Relaxed structures: Sr2Pd3

Films of Sr2Pd3 with (110) faces were cut to different thicknesses. Each has the bulk's composition, and bare surfaces. The in-plane lattice was held at the bulk's, and all atoms relaxed.

Sr2Pd3 (Cmce), relaxed in PBEsol:
{"group": "Cmce", "cell": {"a": 5.503, "b": 10.003, "c": 8.245}, "sites": [["Pd", "4a", 0, 0, 0], ["Pd", "8e", 0.25, 0.0981, 0.25], ["Sr", "8f", 0, 0.1544, 0.596]]}

Sr2Pd3 (Cmce), relaxed in r2SCAN+D3(BJ)-ATM:
{"group": "Cmce", "cell": {"a": 5.556, "b": 10.037, "c": 8.28}, "sites": [["Pd", "4a", 0, 0, 0], ["Pd", "8e", 0.25, 0.0987, 0.25], ["Sr", "8f", 0, 0.1545, 0.5961]]}

The (110) surface of Sr2Pd3 (Cmce), 7.2 Å film, relaxed in r2SCAN:
15
Lattice="5.7685 0.0004 0 -0.0006 8.3183 0 0 0 19.3235" pbc="T T F"
Sr 2.657 0.795 6.491
Pd 5.586 1.782 6.71
Pd 1.084 4.177 7.372
Pd 2.631 6.213 8.076
Sr 5.627 7.279 8.05
Sr 4.072 3.534 8.659
Pd 1.28 2.082 8.941
Pd 2.689 8.317 9.662
Pd 4.1 6.235 10.382
Sr 1.307 4.782 10.665
Pd 2.748 2.103 11.247
Sr 5.521 1.037 11.273
Pd 4.295 4.139 11.952
Pd 5.562 6.535 12.613
Sr 2.722 7.521 12.832

The (110) surface of Sr2Pd3 (Cmce), 7.2 Å film, relaxed in PBEsol:
15
Lattice="5.7093 0.0004 0 -0.0005 8.2439 0 0 0 19.3235" pbc="T T F"
Sr 2.647 0.804 6.541
Pd 5.539 1.774 6.75
Pd 1.079 4.137 7.389
Pd 2.617 6.157 8.075
Sr 5.584 7.222 8.066
Sr 4.033 3.5 8.685
Pd 1.265 2.072 8.965
Pd 2.662 8.243 9.662
Pd 4.059 6.17 10.359
Sr 1.291 4.742 10.638
Pd 2.707 2.084 11.248
Sr 5.449 1.02 11.257
Pd 4.245 4.105 11.935
Pd 5.494 6.468 12.574
Sr 2.677 7.438 12.782

The (110) surface of Sr2Pd3 (Cmce), 7.2 Å film, relaxed in r2SCAN+D3(BJ)-ATM:
15
Lattice="5.7356 0.0004 0 -0.0006 8.2814 0 0 0 19.3235" pbc="T T F"
Sr 2.641 0.792 6.483
Pd 5.546 1.777 6.705
Pd 1.075 4.164 7.367
Sr 5.597 7.249 8.05
Pd 2.627 6.185 8.072
Sr 4.047 3.511 8.666
Pd 1.262 2.073 8.941
Pd 2.674 8.28 9.662
Pd 4.087 6.206 10.383
Sr 1.301 4.768 10.658
Sr 5.487 1.03 11.274
Pd 2.721 2.094 11.251
Pd 4.274 4.115 11.957
Pd 5.539 6.503 12.619
Sr 2.707 7.487 12.84

The (110) surface of Sr2Pd3 (Cmce), 9.7 Å film, relaxed in r2SCAN:
20
Lattice="5.7685 0.0004 0 -0.0006 8.3183 0 0 0 21.7387" pbc="T T F"
Sr 2.59 0.938 6.556
Pd 5.517 1.812 6.799
Pd 1.085 4.199 7.338
Sr 5.545 7.185 7.843
Pd 2.627 6.249 8.04
Sr 4.064 3.581 8.747
Pd 1.252 2.197 9.018
Pd 2.554 0.002 9.674
Pd 4.11 6.29 10.398
Sr 1.323 4.967 10.596
Sr 5.401 0.808 11.143
Pd 2.614 2.131 11.34
Pd 4.17 4.161 12.065
Pd 5.473 6.356 12.72
Sr 2.66 7.74 12.991
Pd 4.098 2.09 13.699
Sr 1.179 3.026 13.895
Pd 5.639 0.04 14.4
Pd 1.207 5.971 14.94
Sr 4.135 5.098 15.183

The (110) surface of Sr2Pd3 (Cmce), 9.7 Å film, relaxed in PBEsol:
20
Lattice="5.7093 0.0004 0 -0.0005 8.2439 0 0 0 21.7387" pbc="T T F"
Sr 2.586 0.933 6.615
Pd 5.474 1.808 6.833
Pd 1.08 4.161 7.377
Sr 5.514 7.141 7.894
Pd 2.624 6.188 8.056
Sr 4.026 3.543 8.782
Pd 1.234 2.168 9.039
Pd 2.53 8.238 9.686
Pd 4.075 6.226 10.4
Sr 1.314 4.922 10.585
Sr 5.341 0.801 11.153
Pd 2.58 2.104 11.339
Pd 4.124 4.116 12.053
Pd 5.422 6.29 12.699
Sr 2.629 7.665 12.956
Pd 4.031 2.066 13.683
Sr 1.141 3.018 13.845
Pd 5.575 0.039 14.362
Pd 1.181 5.929 14.906
Sr 4.069 5.055 15.124

The (110) surface of Sr2Pd3 (Cmce), 9.7 Å film, relaxed in r2SCAN+D3(BJ)-ATM:
20
Lattice="5.7356 0.0004 0 -0.0006 8.2814 0 0 0 21.7387" pbc="T T F"
Sr 2.575 0.933 6.548
Pd 5.478 1.809 6.791
Pd 1.077 4.183 7.339
Sr 5.519 7.162 7.856
Pd 2.623 6.22 8.039
Sr 4.038 3.557 8.756
Pd 1.23 2.182 9.017
Pd 2.536 8.28 9.678
Pd 4.096 6.262 10.402
Sr 1.317 4.946 10.59
Sr 5.369 0.806 11.149
Pd 2.59 2.121 11.337
Pd 4.15 4.139 12.061
Pd 5.456 6.323 12.721
Sr 2.647 7.698 12.983
Pd 4.063 2.08 13.7
Sr 1.167 3.021 13.883
Pd 5.609 0.043 14.4
Pd 1.208 5.949 14.948
Sr 4.111 5.074 15.19
